Relaxed point defects in CsHgCl3 (P32)

Each is one defect in a periodic cell, named by the atoms that it adds and removes. Nearby atoms may have rearranged, and its site needn't be the most stable one. Unless it was free, the lattice is the bulk crystal's, which may come from another functional.

S in place of one Cl atom (Cl53Cs18Hg18S, charge -1), loosely relaxed in r2SCAN+rVV10:
90
Lattice="13.123 0 0 6.5615 11.3649 0 0 0 18.6095" pbc="T T T"
Cl 6.587 10.138 0.29
Hg 10.858 6.295 1.391
Hg 4.442 2.402 1.5
Hg 17.548 10.099 1.477
Cl 5.558 4.232 2.604
Cl 8.781 6.576 2.671
Cl 11.73 4.157 2.799
Cl 5.61 0.434 2.943
Cs 8.698 2.347 2.914
Cl 5.402 7.83 2.924
Cl 2.181 2.522 2.979
Cl 12.158 8.222 2.965
Cl 15.585 10.081 2.951
Cs 15.233 6.251 3.051
Cs 8.892 10.144 3.101
Cl 12.265 0.46 3.456
Hg 13.03 2.524 4.518
Hg 6.281 6.288 4.659
Hg 13.136 9.897 4.671
Cl 7.68 4.447 5.559
Cs 10.73 6.263 5.698
Cs 4.343 2.467 5.844
Cl 7.6 0.53 5.932
Cl 13.82 4.278 5.986
Cl 14.318 8.082 5.988
Cl 7.516 8.279 5.955
Cl 10.652 2.277 6.128
Cl 4.182 6.012 6.069
Cl 10.899 10.06 6.132
Cs 17.293 9.856 6.185
Cl 1.251 0.646 6.414
Hg 8.627 2.544 7.576
Hg 8.669 10.112 7.641
Cl 6.369 2.715 8.641
S 12.361 7.15 8.648
Hg 14.307 5.915 8.689
Cs 6.411 6.351 8.844
Cl 2.868 4.259 8.957
Cl 9.617 4.504 8.99
Cs 12.793 2.304 9.064
Cs 13.111 10.46 9.086
Cl 9.595 0.656 9.339
Cl 16.287 7.953 9.309
Cl 9.223 8.524 9.345
Cl 6.173 10.197 9.274
Cl 3.349 0.735 9.522
Hg 11.092 6.444 10.51
Hg 17.293 9.953 10.656
Hg 4.443 2.505 10.804
Cl 5.48 4.539 11.693
Cl 12.61 4.462 11.774
Cs 9.084 2.748 12.069
Cl 6.158 0.938 12.2
Cl 5.954 8.011 12.187
Cl 9.403 6.38 12.263
Cl 12.559 8.475 12.266
Cs 8.77 10.184 12.427
Cl 12.275 0.751 12.463
Cs 15.538 6.306 12.48
Cl 2.566 2.432 12.725
Cl 15.949 9.951 12.672
Hg 13.195 2.643 13.685
Hg 6.662 6.304 13.74
Hg 13.258 10.215 13.798
Cl 7.652 4.394 14.851
Cl 10.926 10.203 15.209
Cl 10.681 2.464 15.281
Cl 4.421 6.102 15.291
Cs 4.616 2.47 15.398
Cl 13.844 4.233 15.412
Cs 10.958 6.492 15.404
Cl 7.788 0.208 15.509
Cl 14.221 7.887 15.501
Cl 7.637 8.136 15.511
Cs 17.705 10.115 15.644
Cl 1.059 0.567 15.747
Hg 8.874 2.555 16.924
Hg 15.369 6.307 16.93
Hg 8.8 10.141 16.893
Cl 9.632 4.802 18.115
Cl 6.762 2.521 18.174
Cl 3.45 0.961 18.444
Cl 3.064 4.556 18.383
Cs 6.469 6.364 18.408
Cl 16.465 8.301 18.405
Cl 9.927 8.682 18.465
Cl 10.087 0.824 18.602
Cs 13.163 2.578 18.578
Cl 12.908 6.357 18.607
Cs 13.257 10.064 18.57

S in place of one Cl atom (Cl53Cs18Hg18S, charge +1), loosely relaxed in r2SCAN+rVV10:
90
Lattice="13.123 0 0 6.5615 11.3649 0 0 0 18.6095" pbc="T T T"
Cl 3.426 0.827 0.046
Cl 6.399 10.215 0.153
Hg 10.864 6.314 1.314
Hg 4.411 2.521 1.437
Hg 17.411 10.162 1.378
Cl 5.452 4.491 2.368
Cs 15.212 6.123 2.533
Cs 8.722 2.738 2.649
Cl 11.955 4.399 2.824
Cl 8.919 6.554 2.806
Cl 5.68 8.059 2.917
Cl 5.836 0.72 2.973
Cs 8.765 10.236 2.988
Cl 12.452 8.192 3.089
Cl 15.743 10.075 3.143
Cl 2.385 2.6 3.237
Cl 12.259 0.717 3.302
Hg 6.427 6.397 4.434
Hg 13.137 2.625 4.508
Hg 13.167 10.011 4.495
Cl 16.69 6.942 5.485
Cl 7.061 4.51 5.73
Cl 10.357 2.46 5.803
Cs 10.576 6.183 5.841
Cl 10.798 9.853 5.854
Cs 4.419 2.035 6.024
Cl 13.717 4.336 6.115
Cl 7.433 8.179 6.224
Cs 17.663 10.268 6.223
Cl 14.225 11.193 6.305
Cl 1.165 0.633 6.449
Hg 8.681 2.52 7.534
Hg 16.073 5.869 7.481
Hg 8.794 10.109 7.567
Cl 13.186 7.409 7.825
Cl 6.574 2.598 8.715
Cl 9.724 4.559 8.89
Cl 2.807 4.126 9.046
Cs 12.845 2.469 9.135
Cl 16.597 7.934 9.115
Cl 9.806 0.655 9.174
Cs 6.814 6.51 9.217
Cl 9.762 8.608 9.215
Cl 3.577 0.701 9.402
S 13.115 6.207 9.492
Cl 6.492 10.215 9.478
Cs 13.248 10.345 9.6
Hg 10.995 6.459 10.566
Hg 17.504 10.024 10.657
Hg 4.493 2.455 10.834
Cl 5.45 4.543 11.682
Cs 9.07 2.712 12.03
Cl 12.383 4.435 11.951
Cl 9.116 6.49 12.083
Cs 15.454 6.256 12.349
Cl 5.763 8.069 12.337
Cl 15.703 9.923 12.26
Cl 6.062 1.003 12.425
Cl 12.235 8.495 12.442
Cl 2.41 2.396 12.495
Cs 8.816 10.177 12.453
Cl 12.138 0.67 12.559
Hg 13.147 2.549 13.719
Hg 6.576 6.29 13.775
Hg 13.161 10.182 13.903
Cl 7.638 4.367 14.782
Cl 10.655 2.51 15.335
Cl 4.386 6.122 15.313
Cs 10.917 6.399 15.304
Cl 7.948 0.114 15.444
Cs 4.321 2.506 15.375
Cl 13.864 4.19 15.356
Cl 14.229 7.862 15.41
Cl 7.743 8.143 15.394
Cs 17.628 9.926 15.452
Cl 10.976 10.275 15.456
Cl 1.034 0.559 15.749
Hg 8.714 2.546 16.792
Hg 15.307 6.267 16.881
Hg 8.738 10.128 16.919
Cl 6.607 2.625 18.007
Cl 2.853 4.366 18.237
Cl 9.666 4.666 18.22
Cs 6.562 6.452 18.267
Cs 12.871 2.56 18.466
Cl 12.822 6.566 18.473
Cl 16.403 8.167 18.47
Cs 13.18 10.165 18.499
Cl 9.76 0.767 18.585
Cl 9.713 8.606 18.552

S in place of one Cl atom (Cl53Cs18Hg18S, charge +3), loosely relaxed in r2SCAN+rVV10:
90
Lattice="13.123 0 0 6.5615 11.3649 0 0 0 18.6095" pbc="T T T"
Cl 6.572 9.96 0.346
Hg 4.452 2.576 1.28
Hg 10.823 6.336 1.439
Hg 17.531 10.047 1.436
Cl 5.328 4.577 2.343
Cs 8.908 2.377 2.736
Cl 5.751 0.752 2.828
Cs 15.256 6.242 2.809
Cs 9.096 10.374 2.758
Cl 2.277 2.532 2.886
Cl 11.98 4.348 2.89
Cl 8.967 6.839 2.934
Cl 12.341 8.456 2.922
Cl 15.711 10.052 3.044
Cl 12.161 0.612 3.363
Cl 5.554 8.108 3.691
Hg 13.224 2.535 4.393
Hg 6.508 6.111 4.466
Hg 13.177 10.153 4.485
Cl 7.442 4.135 5.352
Cs 11.392 6.349 5.556
Cs 4.413 2.254 5.742
Cl 7.684 0.488 5.961
Cl 14.429 8.102 6.003
Cl 14.17 4.014 6.089
Cl 10.764 2.764 6.163
Cl 11.023 9.943 6.224
Cs 17.397 10.207 6.25
Cl 1.177 0.517 6.336
Cl 4.423 5.604 6.625
Cl 8.156 7.325 6.591
Hg 8.429 9.663 6.666
Hg 8.853 2.581 7.536
Hg 15.397 6.272 7.564
Cl 10.112 5.439 8.757
Cl 3.584 1.028 8.939
Cl 7.027 2.932 8.986
Cs 13.542 10.258 9.015
Cl 10.045 0.772 9.223
Cs 13.265 2.228 9.215
Cl 13.665 5.716 9.241
S 11.148 7.131 9.152
Cl 16.519 8.095 9.203
Cs 6.496 6.418 9.444
Cl 9.716 8.578 9.433
Cl 6.648 10.033 9.447
Hg 4.403 2.44 10.653
Hg 17.629 10.072 10.665
Cl 11.68 4.018 11.757
Cl 5.71 0.419 11.941
Cl 5.421 4.207 11.908
Hg 11.419 6.425 11.94
Cl 12.897 8.34 12.035
Cl 2.189 2.467 12.191
Cl 15.784 10.066 12.249
Cs 8.727 2.279 12.338
Cl 8.963 6.609 12.281
Cs 15.62 6.267 12.357
Cl 5.633 7.978 12.398
Cs 8.564 10.224 12.553
Cl 12.087 0.625 12.726
Hg 13.086 2.537 13.773
Hg 6.603 6.321 13.905
Hg 13.006 10.284 13.918
Cl 7.54 4.361 14.969
Cl 13.827 4.443 14.993
Cl 10.853 9.747 15.048
Cl 7.94 0.325 15.232
Cs 4.223 2.619 15.256
Cl 4.306 6.166 15.322
Cl 10.738 2.672 15.512
Cl 14.103 7.97 15.49
Cl 7.575 8.224 15.52
Cs 17.526 9.912 15.551
Cl 1.121 0.601 15.737
Cs 10.678 6.27 15.756
Hg 8.78 2.518 16.938
Hg 15.229 6.35 16.9
Hg 8.745 10.173 16.955
Cl 6.58 2.446 17.958
Cl 2.763 4.391 18.162
Cs 6.472 6.334 18.238
Cl 3.507 0.884 18.415
Cl 9.913 8.635 18.397
Cs 13.309 10.133 18.437
Cl 9.932 0.593 18.464
Cs 12.945 2.518 18.569
Cl 9.501 4.557 18.572
Cl 12.793 6.402 18.604
Cl 16.441 8.069 18.587

S in place of one Cl atom (Cl53Cs18Hg18S, atomic moments summing to 0.7 μB), loosely relaxed in r2SCAN+rVV10:
90
Lattice="13.123 0 0 6.5615 11.3649 0 0 0 18.6095" pbc="T T T"
Cl 3.314 0.733 0.002
Cl 9.884 8.458 0.002
Cl 6.535 10.191 0.064
Hg 10.883 6.355 1.306
Hg 4.387 2.536 1.363
Hg 17.472 10.149 1.356
Cl 5.464 4.47 2.549
Cs 15.232 6.127 2.497
Cs 8.678 2.672 2.629
Cl 11.929 4.413 2.765
Cl 5.729 0.681 2.908
Cl 8.812 6.416 2.891
Cl 5.602 8.158 2.942
Cs 8.786 10.153 2.964
Cl 12.387 8.137 3.072
Cl 15.624 10.112 3.07
Cl 12.238 0.71 3.227
Cl 2.362 2.557 3.197
Hg 6.445 6.387 4.383
Hg 13.175 10.037 4.423
Hg 13.119 2.62 4.459
Cl 16.589 7.069 5.451
Cl 10.316 2.494 5.757
Cs 10.538 6.185 5.845
Cl 6.974 4.577 5.918
Cl 10.835 9.868 5.856
Cs 4.418 2.075 6.012
Cl 13.676 4.299 6.12
Cl 7.393 8.212 6.203
Cs 17.639 10.321 6.189
Cl 14.194 11.233 6.305
Cl 1.159 0.644 6.458
Hg 16.047 5.935 7.433
Hg 8.672 2.516 7.527
Hg 8.783 10.089 7.54
Cl 13.221 7.279 7.87
Cl 6.6 2.538 8.788
Cl 9.751 4.537 8.897
Cl 2.894 4.153 8.96
Cl 16.587 7.96 9.131
Cl 9.85 0.66 9.165
Cs 6.794 6.471 9.195
Cl 9.793 8.57 9.167
Cs 12.959 2.411 9.296
Cl 3.55 0.71 9.38
Cl 6.515 10.156 9.465
S 13.111 6.146 9.576
Cs 13.24 10.308 9.562
Hg 10.968 6.427 10.615
Hg 17.513 10.043 10.681
Hg 4.473 2.456 10.839
Cl 5.445 4.527 11.728
Cs 9.041 2.65 12.083
Cl 12.327 4.432 12.083
Cl 9.051 6.469 12.082
Cl 15.654 9.931 12.249
Cl 5.991 0.935 12.396
Cl 2.338 2.457 12.418
Cs 15.442 6.269 12.394
Cl 5.747 8.064 12.36
Cl 12.144 8.507 12.413
Cl 12.105 0.67 12.465
Cs 8.786 10.193 12.458
Hg 13.142 2.532 13.814
Hg 6.577 6.316 13.846
Hg 13.152 10.162 13.937
Cl 7.629 4.37 14.863
Cl 10.763 2.611 15.328
Cl 14.025 4.327 15.345
Cs 10.981 6.397 15.306
Cl 14.288 8.048 15.347
Cl 7.904 0.324 15.384
Cs 4.308 2.502 15.371
Cl 4.371 6.143 15.352
Cs 17.614 10.027 15.437
Cl 7.757 8.171 15.463
Cl 10.95 10.255 15.483
Cl 1.02 0.617 15.567
Hg 8.748 2.565 16.834
Hg 15.291 6.298 16.896
Hg 8.741 10.151 16.981
Cl 6.576 2.58 18.112
Cl 3.053 4.351 18.295
Cl 9.674 4.643 18.251
Cs 13.02 2.568 18.417
Cs 6.56 6.405 18.357
Cl 12.985 6.432 18.388
Cl 16.449 8.189 18.43
Cl 9.87 0.755 18.527
Cs 13.201 10.128 18.454

S in place of one Cl atom (Cl53Cs18Hg18S, charge +2, atomic moments summing to 0.7 μB), loosely relaxed in r2SCAN+rVV10:
90
Lattice="13.123 0 0 6.5615 11.3649 0 0 0 18.6095" pbc="T T T"
Cl 3.423 0.82 0.038
Cl 6.44 10.223 0.165
Hg 10.87 6.302 1.331
Hg 4.381 2.552 1.404
Hg 17.454 10.178 1.375
Cl 5.473 4.502 2.328
Cs 15.224 6.106 2.507
Cs 8.705 2.676 2.577
Cl 11.975 4.393 2.841
Cl 8.893 6.564 2.758
Cl 5.785 0.683 2.93
Cl 5.703 8.12 3.017
Cs 8.855 10.25 2.996
Cl 12.468 8.176 3.094
Cl 15.765 10.126 3.114
Cl 12.311 0.743 3.251
Cl 2.446 2.642 3.289
Hg 6.395 6.365 4.431
Hg 13.202 10.031 4.442
Hg 13.182 2.613 4.517
Cl 16.635 6.939 5.498
Cl 10.343 2.516 5.72
Cs 10.621 6.18 5.701
Cl 7.004 4.509 5.757
Cs 4.491 1.99 5.986
Cl 10.94 9.776 5.991
Cl 13.723 4.241 6.23
Cs 17.715 10.274 6.166
Cl 14.281 11.244 6.229
Cl 1.215 0.525 6.349
Cl 7.498 8.081 6.32
Hg 8.707 2.478 7.454
Hg 16.001 5.901 7.488
Hg 8.822 10.007 7.534
Cl 13.151 7.143 8.009
Cl 6.702 2.615 8.764
Cl 9.815 4.662 8.765
Cl 9.946 0.734 9.131
Cl 16.464 8.09 9.091
Cl 3.503 0.888 9.197
Cs 13.116 2.228 9.181
Cl 2.685 4.456 9.326
Cs 6.695 6.472 9.273
Cl 9.887 8.782 9.405
Cl 6.557 10.103 9.521
Cs 13.272 10.368 9.456
S 13.03 6.312 9.955
Hg 10.649 6.421 10.488
Hg 17.501 10.036 10.613
Hg 4.44 2.482 10.768
Cl 12.675 4.566 11.668
Cl 5.526 4.41 11.78
Cs 8.849 2.529 12.095
Cl 8.972 6.411 12.206
Cl 5.807 0.75 12.276
Cl 15.718 10.107 12.251
Cl 5.65 8.047 12.382
Cl 12.425 8.295 12.353
Cl 12.131 0.835 12.474
Cl 2.382 2.407 12.471
Cs 15.629 6.347 12.521
Cs 8.774 10.199 12.504
Hg 13.153 2.573 13.76
Hg 13.153 10.072 13.842
Hg 6.528 6.322 13.865
Cl 7.656 4.408 14.843
Cl 13.751 4.361 15.213
Cl 7.784 0.231 15.31
Cs 4.415 2.401 15.318
Cl 10.627 2.469 15.306
Cl 4.395 6.006 15.415
Cs 10.833 6.473 15.392
Cl 7.64 8.232 15.409
Cl 10.946 10.124 15.353
Cl 14.291 7.942 15.495
Cs 17.544 10.026 15.508
Cl 1.083 0.625 15.728
Hg 8.705 2.552 16.794
Hg 15.318 6.28 16.945
Hg 8.746 10.171 16.918
Cl 6.606 2.604 18.018
Cl 2.739 4.275 18.199
Cl 9.684 4.627 18.235
Cs 6.619 6.477 18.29
Cs 12.809 2.561 18.44
Cl 9.74 0.685 18.491
Cl 12.808 6.568 18.473
Cl 16.465 8.123 18.515
Cl 9.727 8.613 18.51
Cs 13.171 10.16 18.451
